Relaxed structures from a DFT study of these cases:
- interstitial Ni in Ni5Al3 (Cmmm)
- Ni vacancy in Ni5Al3 (Cmmm)
- Al vacancy in Ni5Al3 (Cmmm)
- Ni on Al's site in Ni5Al3 (Cmmm)
- interstitial Al in Ni5Al3 (Cmmm)
- Al on Ni's site in Ni5Al3 (Cmmm)

They can include metastable forms and reference structures, such as a clean host or a free molecule. Learned potentials proposed many of the starting structures, and made any amorphous part.

A periodic cell (Al72Ni119), relaxed in r2SCAN:
191
Lattice="0 -7.413 -11.1975 0 -7.413 11.1975 -13.1223 -7.413 0" pbc="T T T"
Al -9.912 -12.76 -9.355
Ni -11.304 -14.879 -9.267
Ni -8.058 -11.135 -9.341
Ni -5.091 -11.121 -9.338
Al -3.276 -9.473 -9.337
Ni -1.784 -7.398 -9.341
Ni -13.12 -14.831 -7.465
Al -9.824 -14.828 -7.453
Ni -11.482 -12.973 -7.468
Ni -8.211 -12.969 -7.477
Ni -9.844 -11.115 -7.465
Al -6.565 -11.123 -7.476
Ni -3.284 -11.119 -7.468
Ni -4.921 -9.266 -7.472
Ni -1.643 -9.264 -7.469
Al -3.277 -7.41 -7.476
Ni -11.311 -14.818 -5.606
Ni -8.365 -14.826 -5.594
Al -6.561 -13.186 -5.604
Al -9.837 -12.758 -5.601
Al -3.281 -12.76 -5.594
Ni -11.653 -11.128 -5.606
Ni -8.024 -11.12 -5.603
Ni -5.094 -11.12 -5.601
Ni -1.477 -11.12 -5.603
Al -9.836 -9.482 -5.603
Al -3.284 -9.479 -5.599
Al -6.557 -9.053 -5.599
Al -0.006 -9.05 -5.603
Ni -4.748 -7.412 -5.601
Ni -1.817 -7.412 -5.603
Al -0.005 -5.775 -5.601
Ni -11.485 -16.657 -3.76
Ni -11.479 -9.288 -3.76
Ni -8.198 -16.681 -3.729
Al -9.84 -14.823 -3.737
Ni -6.558 -14.827 -3.73
Ni -11.482 -12.973 -3.736
Ni -8.196 -12.973 -3.734
Ni -4.92 -12.971 -3.728
Ni -1.631 -12.977 -3.72
Ni -9.838 -11.124 -3.736
Al -6.559 -11.117 -3.732
Ni -3.271 -11.122 -3.726
Al -0.018 -11.117 -3.745
Ni -8.201 -9.268 -3.733
Ni -4.921 -9.266 -3.726
Ni -1.64 -9.265 -3.733
Ni -6.57 -7.411 -3.726
Al -3.283 -7.415 -3.732
Ni -0.004 -7.409 -3.736
Ni -4.922 -5.561 -3.728
Ni -1.646 -5.559 -3.734
Al -0.002 -3.71 -3.737
Ni -11.66 -18.479 -1.931
Al -9.844 -16.885 -1.871
Al -13.119 -16.459 -1.868
Al -6.566 -16.473 -1.86
Ni -11.309 -14.819 -1.87
Ni -8.372 -14.828 -1.868
Ni -4.751 -14.825 -1.86
Al -6.561 -13.183 -1.864
Al -9.838 -12.758 -1.868
Al -3.27 -12.75 -1.858
Ni -11.655 -11.126 -1.87
Ni -8.029 -11.117 -1.868
Ni -5.095 -11.115 -1.863
Al -9.845 -9.486 -1.868
Al -3.265 -9.493 -1.861
Al -13.12 -9.061 -1.871
Al -6.577 -9.039 -1.861
Ni -4.746 -7.418 -1.863
Ni -1.813 -7.416 -1.868
Al -6.572 -5.782 -1.858
Al -0.003 -5.774 -1.868
Al -3.28 -5.349 -1.864
Ni -1.47 -3.705 -1.868
Al -13.052 -20.599 -1.842
Ni -1.424 -11.131 -1.835
Ni -8.418 -7.401 -1.835
Al -12.992 -18.568 0
Ni -9.908 -18.549 0
Ni -11.471 -16.661 0
Ni -8.212 -16.69 0
Ni -4.921 -16.679 0
Al -9.836 -14.821 0
Ni -6.563 -14.827 0
Al -3.269 -14.813 0
Ni -11.482 -12.973 0
Ni -8.199 -12.971 0
Ni -4.923 -12.968 0
Ni -1.587 -12.962 0
Ni -9.841 -11.122 0
Al -6.571 -11.107 0
Ni -3.272 -11.125 0
Ni -11.493 -9.285 0
Ni -4.921 -9.266 0
Ni -1.617 -9.285 0
Ni -8.225 -9.247 0
Ni -13.056 -7.396 0
Al -9.972 -7.377 0
Ni -6.57 -7.408 0
Al -3.271 -7.425 0
Ni -0.001 -7.41 0
Ni -8.255 -5.57 0
Ni -4.919 -5.564 0
Ni -1.642 -5.562 0
Al -6.572 -3.72 0
Ni -3.278 -3.705 0
Al -0.006 -3.712 0
Ni -1.63 -1.843 0
Al -13.052 -20.599 1.842
Ni -1.424 -11.131 1.835
Ni -8.418 -7.401 1.835
Ni -11.66 -18.479 1.931
Al -9.844 -16.885 1.871
Al -13.119 -16.459 1.868
Al -6.566 -16.473 1.86
Ni -11.309 -14.819 1.87
Ni -8.372 -14.828 1.868
Ni -4.751 -14.825 1.86
Al -6.561 -13.183 1.864
Al -9.838 -12.758 1.868
Al -3.27 -12.75 1.858
Ni -11.655 -11.126 1.87
Ni -8.029 -11.117 1.868
Ni -5.095 -11.115 1.863
Al -9.845 -9.486 1.868
Al -3.265 -9.493 1.861
Al -13.12 -9.061 1.871
Al -6.577 -9.039 1.861
Ni -4.746 -7.418 1.863
Ni -1.813 -7.416 1.868
Al -6.572 -5.782 1.858
Al -0.003 -5.774 1.868
Al -3.28 -5.349 1.864
Ni -1.47 -3.705 1.868
Ni -8.198 -16.681 3.729
Al -9.84 -14.823 3.737
Ni -6.558 -14.827 3.73
Ni -11.482 -12.973 3.736
Ni -8.196 -12.973 3.734
Ni -4.92 -12.971 3.728
Ni -1.631 -12.977 3.72
Ni -9.838 -11.124 3.736
Al -6.559 -11.117 3.732
Ni -3.271 -11.122 3.726
Al -0.018 -11.117 3.745
Ni -8.201 -9.268 3.733
Ni -4.921 -9.266 3.726
Ni -1.64 -9.265 3.733
Ni -6.57 -7.411 3.726
Al -3.283 -7.415 3.732
Ni -0.004 -7.409 3.736
Ni -4.922 -5.561 3.728
Ni -1.646 -5.559 3.734
Al -0.002 -3.71 3.737
Ni -11.485 -16.657 3.76
Ni -11.479 -9.288 3.76
Ni -11.311 -14.818 5.606
Ni -8.365 -14.826 5.594
Al -6.561 -13.186 5.604
Al -9.837 -12.758 5.601
Al -3.281 -12.76 5.594
Ni -11.653 -11.128 5.606
Ni -8.024 -11.12 5.603
Ni -5.094 -11.12 5.601
Ni -1.477 -11.12 5.603
Al -9.836 -9.482 5.603
Al -3.284 -9.479 5.599
Al -6.557 -9.053 5.599
Al -0.006 -9.05 5.603
Ni -4.748 -7.412 5.601
Ni -1.817 -7.412 5.603
Al -0.005 -5.775 5.601
Ni -13.12 -14.831 7.465
Al -9.824 -14.828 7.453
Ni -11.482 -12.973 7.468
Ni -8.211 -12.969 7.477
Ni -9.844 -11.115 7.465
Al -6.565 -11.123 7.476
Ni -3.284 -11.119 7.468
Ni -4.921 -9.266 7.472
Ni -1.643 -9.264 7.469
Al -3.277 -7.41 7.476
Ni -11.304 -14.879 9.267
Ni -8.058 -11.135 9.341
Ni -5.091 -11.121 9.338
Al -3.276 -9.473 9.337
Ni -1.784 -7.398 9.341
Al -9.912 -12.76 9.355

A periodic cell (Al72Ni119), relaxed in r2SCAN:
191
Lattice="0 -7.413 -11.1975 0 -7.413 11.1975 -13.1223 -7.413 0" pbc="T T T"
Al -9.878 -12.736 -9.331
Ni -8.04 -11.12 -9.331
Ni -5.092 -11.121 -9.331
Al -3.27 -9.472 -9.331
Ni -1.733 -7.413 -9.331
Al -10.021 -14.826 -7.578
Ni -13.058 -14.826 -7.452
Ni -8.248 -12.999 -7.483
Ni -9.837 -11.099 -7.455
Al -6.576 -11.135 -7.469
Ni -3.269 -11.108 -7.469
Ni -4.924 -9.269 -7.47
Ni -1.601 -9.251 -7.484
Al -3.265 -7.413 -7.477
Ni -11.48 -12.901 -7.415
Ni -8.416 -14.826 -5.663
Ni -11.308 -14.826 -5.598
Al -6.577 -13.197 -5.613
Al -9.844 -12.76 -5.598
Al -3.284 -12.756 -5.599
Ni -11.655 -11.088 -5.576
Ni -8.031 -11.125 -5.599
Ni -5.097 -11.12 -5.606
Ni -1.471 -11.121 -5.6
Al -9.835 -9.472 -5.592
Al -3.275 -9.477 -5.61
Al -6.561 -9.054 -5.598
Al 0.001 -9.06 -5.592
Ni -4.747 -7.413 -5.607
Ni -1.812 -7.413 -5.598
Al 0.001 -5.766 -5.592
Ni -11.48 -16.671 -3.74
Ni -8.2 -16.681 -3.74
Al -9.825 -14.826 -3.745
Ni -6.57 -14.826 -3.74
Ni -11.48 -12.982 -3.74
Ni -8.2 -12.971 -3.74
Ni -4.925 -12.974 -3.733
Ni -1.648 -12.973 -3.73
Ni -9.843 -11.12 -3.732
Al -6.558 -11.12 -3.732
Ni -3.287 -11.12 -3.732
Al -0.008 -11.12 -3.732
Ni -11.48 -9.258 -3.725
Ni -8.2 -9.268 -3.725
Ni -4.925 -9.265 -3.732
Ni -1.648 -9.266 -3.735
Ni -6.57 -7.413 -3.725
Al -3.287 -7.413 -3.736
Ni -0.007 -7.413 -3.737
Ni -4.925 -5.561 -3.732
Ni -1.648 -5.56 -3.735
Al -0.008 -3.707 -3.732
Ni -11.655 -18.501 -1.889
Al -9.835 -16.886 -1.873
Al -6.561 -16.467 -1.867
Ni -11.306 -14.826 -1.876
Ni -8.37 -14.826 -1.869
Ni -4.747 -14.826 -1.858
Al -6.561 -13.185 -1.867
Al 0.001 -13.179 -1.873
Al -9.835 -12.767 -1.873
Al -3.275 -12.762 -1.855
Ni -11.655 -11.151 -1.889
Ni -8.031 -11.114 -1.866
Ni -5.097 -11.119 -1.859
Ni -1.471 -11.118 -1.865
Al -9.844 -9.479 -1.867
Al -3.284 -9.483 -1.866
Al -6.577 -9.042 -1.852
Al -0.004 -9.045 -1.873
Ni -4.752 -7.413 -1.866
Ni -1.82 -7.413 -1.869
Al -6.577 -5.784 -1.852
Al -0.004 -5.781 -1.873
Al -3.284 -5.343 -1.866
Ni -1.471 -3.708 -1.865
Al 0.001 -1.647 -1.873
Ni -8.416 -7.413 -1.802
Ni -11.48 -20.314 -0.05
Ni -9.837 -18.512 -0.01
Ni -11.484 -16.672 -0.004
Ni -8.194 -16.676 0
Ni -4.924 -16.682 0.005
Al -9.84 -14.826 -0.002
Ni -6.556 -14.826 0
Al -3.265 -14.826 0.012
Ni -11.484 -12.98 -0.004
Ni -8.194 -12.976 0
Ni -4.924 -12.97 0.005
Ni -1.601 -12.988 0.019
Ni -9.837 -11.14 -0.01
Al -6.576 -11.104 0.004
Ni -3.269 -11.131 0.004
Al -0.005 -11.108 -0.004
Ni -11.48 -9.339 -0.05
Ni -4.914 -9.27 0.003
Ni -1.644 -9.264 -0.002
Ni -8.248 -9.24 0.018
Ni -13.058 -7.413 -0.013
Ni -6.561 -7.413 0.012
Al -3.283 -7.413 0.001
Ni -0.003 -7.413 -0.002
Ni -8.248 -5.586 0.018
Ni -4.914 -5.556 0.003
Ni -1.644 -5.562 -0.002
Al -6.576 -3.722 0.004
Ni -3.269 -3.695 0.004
Al -0.005 -3.718 -0.004
Ni -1.601 -1.838 0.019
Al -10.021 -7.413 0.113
Al -12.976 -20.663 1.866
Ni -11.66 -18.523 1.866
Al -9.843 -16.889 1.866
Al -6.562 -16.47 1.866
Ni -11.311 -14.826 1.866
Ni -8.37 -14.826 1.866
Ni -4.751 -14.826 1.866
Al -6.562 -13.182 1.866
Al -9.843 -12.764 1.866
Al -3.27 -12.767 1.866
Ni -11.66 -11.129 1.866
Ni -8.04 -11.119 1.866
Ni -5.092 -11.118 1.866
Ni -1.456 -11.135 1.866
Al -9.878 -9.504 1.866
Al -3.271 -9.488 1.866
Al -0.005 -9.05 1.866
Al -12.976 -8.989 1.866
Al -6.571 -9.05 1.866
Ni -8.406 -7.413 1.866
Ni -4.749 -7.413 1.866
Ni -1.814 -7.413 1.866
Al -6.571 -5.776 1.866
Al -0.005 -5.776 1.866
Al -3.271 -5.338 1.866
Ni -1.456 -3.691 1.866
Ni -11.484 -16.672 3.736
Ni -8.194 -16.676 3.733
Al -9.84 -14.826 3.734
Ni -6.556 -14.826 3.732
Ni -11.484 -12.98 3.736
Ni -8.194 -12.976 3.733
Ni -4.924 -12.97 3.728
Ni -1.601 -12.988 3.713
Ni -9.837 -11.14 3.743
Al -6.576 -11.104 3.729
Ni -3.269 -11.131 3.728
Al -0.005 -11.108 3.736
Ni -4.914 -9.27 3.729
Ni -1.644 -9.264 3.735
Ni -8.248 -9.24 3.714
Ni -6.561 -7.413 3.721
Al -3.283 -7.413 3.732
Ni -0.003 -7.413 3.735
Ni -4.914 -5.556 3.729
Ni -1.644 -5.562 3.735
Al -0.005 -3.718 3.736
Ni -11.48 -9.339 3.782
Ni -11.306 -14.826 5.608
Ni -8.37 -14.826 5.602
Al -6.561 -13.185 5.6
Al -9.835 -12.767 5.605
Al -3.275 -12.762 5.588
Ni -11.655 -11.151 5.621
Ni -8.031 -11.114 5.598
Ni -5.097 -11.119 5.591
Ni -1.471 -11.118 5.598
Al -9.844 -9.479 5.6
Al -3.284 -9.483 5.598
Al -6.577 -9.042 5.585
Al -0.004 -9.045 5.605
Ni -4.752 -7.413 5.598
Ni -1.82 -7.413 5.601
Al -0.004 -5.781 5.605
Al -9.825 -14.826 7.478
Ni -11.48 -12.982 7.472
Ni -8.2 -12.971 7.472
Ni -9.843 -11.12 7.465
Al -6.558 -11.12 7.465
Ni -3.287 -11.12 7.465
Ni -4.925 -9.265 7.464
Ni -1.648 -9.266 7.468
Al -3.287 -7.413 7.469
Ni -0.007 -7.413 7.469
Ni -11.308 -14.826 9.33
Al -9.844 -12.76 9.33
Ni -8.031 -11.125 9.332
Ni -5.097 -11.12 9.339
Al -3.275 -9.477 9.342
Ni -1.812 -7.413 9.33

A periodic cell (Al73Ni119), relaxed in r2SCAN:
192
Lattice="0 -7.413 -11.1975 0 -7.413 11.1975 -13.1223 -7.413 0" pbc="T T T"
Ni -11.355 -14.826 -9.311
Al -9.861 -12.761 -9.341
Ni -8.034 -11.125 -9.336
Ni -5.089 -11.114 -9.336
Al -3.262 -9.478 -9.341
Ni -1.767 -7.413 -9.311
Al -9.834 -14.826 -7.465
Ni -8.206 -12.973 -7.472
Ni -9.835 -11.117 -7.465
Al -6.561 -11.12 -7.47
Ni -3.287 -11.122 -7.465
Ni -4.916 -9.266 -7.472
Al -3.288 -7.413 -7.465
Ni -11.463 -12.969 -7.446
Ni -1.659 -9.27 -7.446
Ni 0 -7.413 -7.445
Ni -11.302 -14.826 -5.595
Ni -8.366 -14.826 -5.598
Al -6.561 -13.185 -5.599
Al -9.827 -12.76 -5.593
Al -3.295 -12.76 -5.604
Ni -11.639 -11.12 -5.599
Ni -8.021 -11.12 -5.599
Ni -5.101 -11.12 -5.599
Ni -1.484 -11.12 -5.599
Al -9.827 -9.479 -5.604
Al -3.295 -9.479 -5.593
Al -6.561 -9.054 -5.599
Al 0 -9.051 -5.598
Ni -4.756 -7.413 -5.598
Ni -1.82 -7.413 -5.595
Al 0 -5.775 -5.598
Ni -1.659 -12.969 -3.752
Al 0 -11.096 -3.752
Ni -11.463 -9.27 -3.752
Al 0 -3.73 -3.752
Ni -11.473 -16.673 -3.735
Ni -8.195 -16.679 -3.728
Al -9.831 -14.826 -3.732
Ni -6.556 -14.826 -3.729
Ni -11.473 -12.979 -3.735
Ni -8.195 -12.973 -3.728
Ni -4.916 -12.973 -3.725
Ni -9.835 -11.122 -3.732
Al -6.561 -11.12 -3.727
Ni -3.287 -11.117 -3.732
Ni -8.206 -9.266 -3.725
Ni -4.928 -9.266 -3.728
Ni -1.649 -9.26 -3.735
Ni -6.567 -7.413 -3.729
Al -3.292 -7.413 -3.732
Ni 0 -7.413 -3.736
Ni -4.928 -5.56 -3.728
Ni -1.649 -5.566 -3.735
Al 0 -13.097 -1.968
Al 0 -1.729 -1.968
Ni -11.655 -18.511 -1.874
Al -9.834 -16.891 -1.866
Al -6.557 -16.465 -1.864
Ni -11.301 -14.826 -1.868
Ni -8.367 -14.826 -1.865
Ni -4.735 -14.826 -1.852
Al -6.557 -13.187 -1.864
Al -9.834 -12.761 -1.866
Al -3.262 -12.761 -1.856
Ni -11.655 -11.141 -1.874
Ni -8.034 -11.114 -1.862
Ni -5.089 -11.125 -1.862
Ni -1.468 -11.098 -1.874
Al -9.861 -9.478 -1.856
Al -3.288 -9.478 -1.866
Al -6.566 -9.052 -1.864
Al 0 -9.039 -1.871
Ni -8.387 -7.413 -1.852
Ni -4.756 -7.413 -1.865
Ni -1.821 -7.413 -1.868
Al -6.566 -5.774 -1.864
Al 0 -5.787 -1.871
Al -3.288 -5.348 -1.866
Ni -1.468 -3.728 -1.874
Ni -11.566 -20.373 0
Ni -9.853 -18.537 0
Ni -11.472 -16.667 0
Ni -8.199 -16.683 0
Ni -4.915 -16.675 0
Al -9.83 -14.826 0
Ni -6.559 -14.826 0
Al -3.24 -14.826 0
Ni -11.472 -12.985 0
Ni -8.199 -12.969 0
Ni -4.915 -12.977 0
Ni -1.556 -12.96 0
Ni -9.853 -11.115 0
Al -6.561 -11.12 0
Ni -3.27 -11.124 0
Al 0 -11.078 0
Ni -11.566 -9.279 0
Ni -8.208 -9.262 0
Ni -4.924 -9.27 0
Ni -1.65 -9.254 0
Al -9.882 -7.413 0
Ni -6.563 -7.413 0
Al -3.292 -7.413 0
Ni 0 -7.413 0
Ni -8.208 -5.564 0
Ni -4.924 -5.556 0
Ni -1.65 -5.572 0
Al -6.561 -3.707 0
Ni -3.27 -3.702 0
Al 0 -3.748 0
Ni -1.556 -1.866 0
Al 0 0 0
Ni -11.655 -18.511 1.874
Al -9.834 -16.891 1.866
Al -6.557 -16.465 1.864
Ni -11.301 -14.826 1.868
Ni -8.367 -14.826 1.865
Ni -4.735 -14.826 1.852
Al -6.557 -13.187 1.864
Al -9.834 -12.761 1.866
Al -3.262 -12.761 1.856
Ni -11.655 -11.141 1.874
Ni -8.034 -11.114 1.862
Ni -5.089 -11.125 1.862
Ni -1.468 -11.098 1.874
Al -9.861 -9.478 1.856
Al -3.288 -9.478 1.866
Al -6.566 -9.052 1.864
Al 0 -9.039 1.871
Ni -8.387 -7.413 1.852
Ni -4.756 -7.413 1.865
Ni -1.821 -7.413 1.868
Al -6.566 -5.774 1.864
Al 0 -5.787 1.871
Al -3.288 -5.348 1.866
Ni -1.468 -3.728 1.874
Al 0 -13.097 1.968
Al 0 -1.729 1.968
Ni -11.473 -16.673 3.735
Ni -8.195 -16.679 3.728
Al -9.831 -14.826 3.732
Ni -6.556 -14.826 3.729
Ni -11.473 -12.979 3.735
Ni -8.195 -12.973 3.728
Ni -4.916 -12.973 3.725
Ni -9.835 -11.122 3.732
Al -6.561 -11.12 3.727
Ni -3.287 -11.117 3.732
Ni -8.206 -9.266 3.725
Ni -4.928 -9.266 3.728
Ni -1.649 -9.26 3.735
Ni -6.567 -7.413 3.729
Al -3.292 -7.413 3.732
Ni 0 -7.413 3.736
Ni -4.928 -5.56 3.728
Ni -1.649 -5.566 3.735
Ni -1.659 -12.969 3.752
Al 0 -11.096 3.752
Ni -11.463 -9.27 3.752
Al 0 -3.73 3.752
Ni -11.302 -14.826 5.595
Ni -8.366 -14.826 5.598
Al -6.561 -13.185 5.599
Al -9.827 -12.76 5.593
Al -3.295 -12.76 5.604
Ni -11.639 -11.12 5.599
Ni -8.021 -11.12 5.599
Ni -5.101 -11.12 5.599
Ni -1.484 -11.12 5.599
Al -9.827 -9.479 5.604
Al -3.295 -9.479 5.593
Al -6.561 -9.054 5.599
Al 0 -9.051 5.598
Ni -4.756 -7.413 5.598
Ni -1.82 -7.413 5.595
Al 0 -5.775 5.598
Ni -11.463 -12.969 7.446
Ni -1.659 -9.27 7.446
Ni 0 -7.413 7.445
Al -9.834 -14.826 7.465
Ni -8.206 -12.973 7.472
Ni -9.835 -11.117 7.465
Al -6.561 -11.12 7.47
Ni -3.287 -11.122 7.465
Ni -4.916 -9.266 7.472
Al -3.288 -7.413 7.465
Ni -11.355 -14.826 9.311
Al -9.861 -12.761 9.341
Ni -8.034 -11.125 9.336
Ni -5.089 -11.114 9.336
Al -3.262 -9.478 9.341
Ni -1.767 -7.413 9.311

A periodic cell (Al73Ni119), relaxed in r2SCAN:
192
Lattice="0 -7.413 -11.1975 0 -7.413 11.1975 -13.1223 -7.413 0" pbc="T T T"
Ni -11.274 -14.767 -9.364
Al -9.737 -12.752 -9.252
Ni -8.008 -11.096 -9.325
Ni -5.1 -11.117 -9.331
Al -3.283 -9.488 -9.333
Ni -1.834 -7.436 -9.325
Ni -13.117 -14.831 -7.454
Al -9.844 -14.83 -7.457
Ni -11.482 -12.973 -7.475
Ni -9.847 -11.115 -7.454
Al -6.556 -11.113 -7.457
Ni -3.281 -11.117 -7.467
Ni -4.921 -9.266 -7.463
Ni -1.637 -9.268 -7.467
Al -3.286 -7.42 -7.457
Ni -8.169 -12.972 -7.429
Ni -11.312 -14.823 -5.6
Ni -8.369 -14.824 -5.593
Al -13.118 -13.183 -5.598
Al -6.548 -13.187 -5.584
Al -9.846 -12.762 -5.598
Al -3.294 -12.759 -5.613
Ni -11.652 -11.123 -5.6
Ni -8.03 -11.121 -5.594
Ni -5.09 -11.114 -5.596
Ni -1.472 -11.121 -5.605
Al -9.841 -9.477 -5.597
Al -3.276 -9.478 -5.601
Al -6.565 -9.055 -5.601
Al -0.001 -9.055 -5.597
Ni -4.751 -7.419 -5.596
Ni -1.812 -7.412 -5.594
Ni -1.672 -12.974 -3.769
Al -13.12 -18.529 -3.74
Ni -11.484 -16.678 -3.737
Ni -8.205 -16.678 -3.731
Al -9.845 -14.83 -3.731
Ni -6.56 -14.828 -3.73
Ni -11.482 -12.973 -3.732
Ni -8.204 -12.976 -3.731
Ni -4.914 -12.975 -3.731
Al -13.119 -11.115 -3.731
Ni -9.841 -11.121 -3.733
Al -6.56 -11.124 -3.731
Ni -3.286 -11.115 -3.739
Ni -11.48 -9.268 -3.737
Ni -8.199 -9.272 -3.737
Ni -4.921 -9.266 -3.736
Ni -1.643 -9.261 -3.737
Ni -6.556 -7.418 -3.739
Al -3.282 -7.408 -3.731
Ni 0 -7.412 -3.733
Ni -4.928 -5.558 -3.731
Ni -1.637 -5.556 -3.731
Al -9.863 -16.919 -1.864
Al -6.559 -16.457 -1.865
Ni -11.311 -14.831 -1.868
Ni -8.381 -14.833 -1.863
Ni -4.741 -14.829 -1.866
Al -13.119 -13.184 -1.865
Al -6.561 -13.196 -1.867
Al -0.105 -13.193 -1.945
Al -9.845 -12.761 -1.865
Al -3.277 -12.763 -1.87
Ni -11.653 -11.115 -1.868
Ni -8.026 -11.13 -1.864
Ni -5.087 -11.127 -1.869
Ni -1.486 -11.103 -1.898
Al -9.84 -9.485 -1.873
Al -3.292 -9.47 -1.871
Al -6.55 -9.063 -1.871
Al -13.101 -9.027 -1.864
Al -0.002 -9.048 -1.873
Ni -8.356 -7.43 -1.898
Ni -4.755 -7.406 -1.869
Ni -1.816 -7.402 -1.864
Al -6.565 -5.77 -1.87
Al -3.28 -5.336 -1.867
Ni -1.461 -3.699 -1.863
Ni -11.69 -18.591 -1.833
Ni -13.12 -22.18 0
Al -11.482 -20.386 0
Ni -9.844 -18.592 0
Al -6.561 -18.524 0
Ni -11.482 -16.7 0
Ni -8.216 -16.681 0
Ni -4.921 -16.679 0
Ni -13.117 -14.831 0
Al -9.853 -14.836 0
Ni -6.563 -14.826 0
Al -3.28 -14.834 0
Ni -11.482 -12.973 0
Ni -8.209 -12.977 0
Ni -4.909 -12.979 0
Ni -1.657 -12.969 0
Al -13.111 -11.11 0
Ni -9.847 -11.115 0
Al -6.542 -11.143 0
Ni -3.277 -11.115 0
Al -0.125 -11.039 0
Ni -8.162 -9.311 0
Ni -4.921 -9.266 0
Ni -11.482 -9.245 0
Ni -1.679 -9.222 0
Al -9.717 -7.494 0
Ni -6.565 -7.418 0
Al -3.299 -7.39 0
Ni -8.184 -5.564 0
Ni -4.933 -5.553 0
Ni -1.632 -5.555 0
Ni -3.279 -3.706 0
Ni -1.625 -1.852 0
Ni -11.69 -18.591 1.833
Al -9.863 -16.919 1.864
Al -6.559 -16.457 1.865
Ni -11.311 -14.831 1.868
Ni -8.381 -14.833 1.863
Ni -4.741 -14.829 1.866
Al -13.119 -13.184 1.865
Al -6.561 -13.196 1.867
Al -0.105 -13.193 1.945
Al -9.845 -12.761 1.865
Al -3.277 -12.763 1.87
Ni -11.653 -11.115 1.868
Ni -8.026 -11.13 1.864
Ni -5.087 -11.127 1.869
Ni -1.486 -11.103 1.898
Al -9.84 -9.485 1.873
Al -3.292 -9.47 1.871
Al -6.55 -9.063 1.871
Al -13.101 -9.027 1.864
Al -0.002 -9.048 1.873
Ni -8.356 -7.43 1.898
Ni -4.755 -7.406 1.869
Ni -1.816 -7.402 1.864
Al -6.565 -5.77 1.87
Al -3.28 -5.336 1.867
Ni -1.461 -3.699 1.863
Al -13.12 -18.529 3.74
Ni -11.484 -16.678 3.737
Ni -8.205 -16.678 3.731
Al -9.845 -14.83 3.731
Ni -6.56 -14.828 3.73
Ni -11.482 -12.973 3.732
Ni -8.204 -12.976 3.731
Ni -4.914 -12.975 3.731
Al -13.119 -11.115 3.731
Ni -9.841 -11.121 3.733
Al -6.56 -11.124 3.731
Ni -3.286 -11.115 3.739
Ni -11.48 -9.268 3.737
Ni -8.199 -9.272 3.737
Ni -4.921 -9.266 3.736
Ni -1.643 -9.261 3.737
Ni -6.556 -7.418 3.739
Al -3.282 -7.408 3.731
Ni 0 -7.412 3.733
Ni -4.928 -5.558 3.731
Ni -1.637 -5.556 3.731
Ni -1.672 -12.974 3.769
Ni -11.312 -14.823 5.6
Ni -8.369 -14.824 5.593
Al -13.118 -13.183 5.598
Al -6.548 -13.187 5.584
Al -9.846 -12.762 5.598
Al -3.294 -12.759 5.613
Ni -11.652 -11.123 5.6
Ni -8.03 -11.121 5.594
Ni -5.09 -11.114 5.596
Ni -1.472 -11.121 5.605
Al -9.841 -9.477 5.597
Al -3.276 -9.478 5.601
Al -6.565 -9.055 5.601
Al -0.001 -9.055 5.597
Ni -4.751 -7.419 5.596
Ni -1.812 -7.412 5.594
Ni -8.169 -12.972 7.429
Ni -13.117 -14.831 7.454
Al -9.844 -14.83 7.457
Ni -11.482 -12.973 7.475
Ni -9.847 -11.115 7.454
Al -6.556 -11.113 7.457
Ni -3.281 -11.117 7.467
Ni -4.921 -9.266 7.463
Ni -1.637 -9.268 7.467
Al -3.286 -7.42 7.457
Al -9.737 -12.752 9.252
Ni -8.008 -11.096 9.325
Ni -5.1 -11.117 9.331
Al -3.283 -9.488 9.333
Ni -1.834 -7.436 9.325
Ni -11.274 -14.767 9.364
